Relaxed structures: Fm-3m Rh(111) on P6/mmm SrPd5(0001)

4 cells of Rh(111) on 1 of SrPd5(0001), with [1-10] along [11-20]; the film is strained by +0.4% and +0.4% in the plane and +0.0% along its normal. The learned potential PET-MAD placed the film on the substrate, for up to three pairs of terminations. DFT then relaxed up to 6 Å on each side of the interface, with the rest of the substrate held and the rest of the film rigid, and the same atoms of each slab alone.

The interface (Pd15Rh24Sr3), relaxed in r2SCAN+rVV10:
42
Lattice="5.3874 0 0 -2.6937 4.6656 0 0 0 38.4" pbc="T T F"
Pd 2.695 1.562 7.242
Pd 0 3.116 7.243
Sr -0.001 0.004 7.544
Pd 2.694 0.002 9.451
Pd -1.346 2.334 9.452
Pd 1.347 2.333 9.452
Pd 2.694 1.556 11.626
Pd 0 3.112 11.627
Sr 5.386 0.001 11.701
Pd 2.695 0 13.803
Pd -1.345 2.334 13.803
Pd 1.347 2.334 13.8
Pd 2.691 1.558 15.972
Pd 0.008 3.108 15.983
Sr 0.003 0 16.106
Pd 2.695 0.006 18.166
Pd 1.351 2.332 18.172
Pd 4.037 2.332 18.166
Rh -0.003 1.545 20.361
Rh 2.686 1.562 20.363
Rh -1.358 3.897 20.359
Rh 1.357 3.899 20.362
Rh 1.349 0.777 22.507
Rh 4.047 0.776 22.502
Rh 0.004 3.111 22.527
Rh 2.698 3.112 22.507
Rh -0.001 0.004 24.684
Rh 2.695 0.002 24.688
Rh -1.347 2.334 24.688
Rh 1.344 2.337 24.684
Rh -0.003 1.56 26.88
Rh 2.691 1.56 26.88
Rh -1.35 3.893 26.88
Rh 1.344 3.893 26.88
Rh 1.341 0.779 29.042
Rh 4.035 0.779 29.042
Rh -0.005 3.112 29.042
Rh 2.688 3.112 29.042
Rh 2.69 0.002 31.175
Rh 5.384 0.002 31.175
Rh 1.344 2.335 31.175
Rh 4.037 2.335 31.175

The strained slab of Fm-3m Rh(111) alone (Rh24), relaxed in r2SCAN+rVV10:
24
Lattice="5.3874 0 0 -2.6937 4.6656 0 0 0 24" pbc="T T F"
Rh 0.004 1.557 6.607
Rh 2.697 1.555 6.606
Rh -1.343 3.89 6.607
Rh 1.351 3.889 6.607
Rh 1.346 0.779 8.74
Rh 4.04 0.779 8.74
Rh 0 3.112 8.74
Rh 2.694 3.112 8.739
Rh 0 0.005 10.9
Rh 2.693 0.004 10.9
Rh -1.347 2.337 10.9
Rh 1.347 2.337 10.901
Rh 0.001 1.558 13.099
Rh 2.694 1.558 13.099
Rh -1.346 3.891 13.099
Rh 1.347 3.891 13.099
Rh 1.345 0.777 15.261
Rh 4.039 0.777 15.261
Rh -0.002 3.11 15.261
Rh 2.692 3.11 15.261
Rh 0 0 17.394
Rh 2.694 0 17.394
Rh -1.347 2.333 17.394
Rh 1.347 2.333 17.394

The interface (Pd15Rh24Sr3), relaxed in r2SCAN+rVV10:
42
Lattice="5.3874 0 0 -2.6937 4.6656 0 0 0 38.4" pbc="T T F"
Pd 2.693 0.004 7.197
Pd -1.344 2.333 7.197
Pd 1.345 2.335 7.198
Sr 0.004 0.004 9.298
Pd 2.697 1.56 9.392
Pd 0.006 3.114 9.394
Pd 2.693 0 11.556
Pd -1.343 2.329 11.555
Pd 1.347 2.331 11.557
Sr 2.693 4.664 13.617
Pd 2.687 1.557 13.745
Pd 0.005 3.106 13.744
Pd 1.345 2.33 15.935
Pd 4.041 2.33 15.93
Pd 0 4.662 15.93
Sr 2.693 4.663 17.64
Pd 2.69 1.553 18.167
Pd 0 3.106 18.174
Rh 1.333 2.333 20.371
Rh 4.027 2.337 20.377
Rh -0.018 4.664 20.377
Rh 5.364 0.005 20.507
Rh 2.682 1.554 22.539
Rh -0.012 1.566 22.578
Rh -1.349 3.881 22.572
Rh 1.324 3.881 22.578
Rh 1.333 0.778 24.737
Rh 4.027 0.777 24.743
Rh -0.013 3.109 24.739
Rh 2.679 3.109 24.737
Rh 2.675 0.003 26.932
Rh 5.369 0.003 26.932
Rh 1.329 2.335 26.932
Rh 4.022 2.335 26.932
Rh -0.021 1.554 29.094
Rh 2.673 1.554 29.094
Rh -1.368 3.887 29.094
Rh 1.326 3.887 29.094
Rh 1.328 0.777 31.227
Rh 4.022 0.777 31.227
Rh -0.019 3.11 31.227
Rh 2.675 3.11 31.227
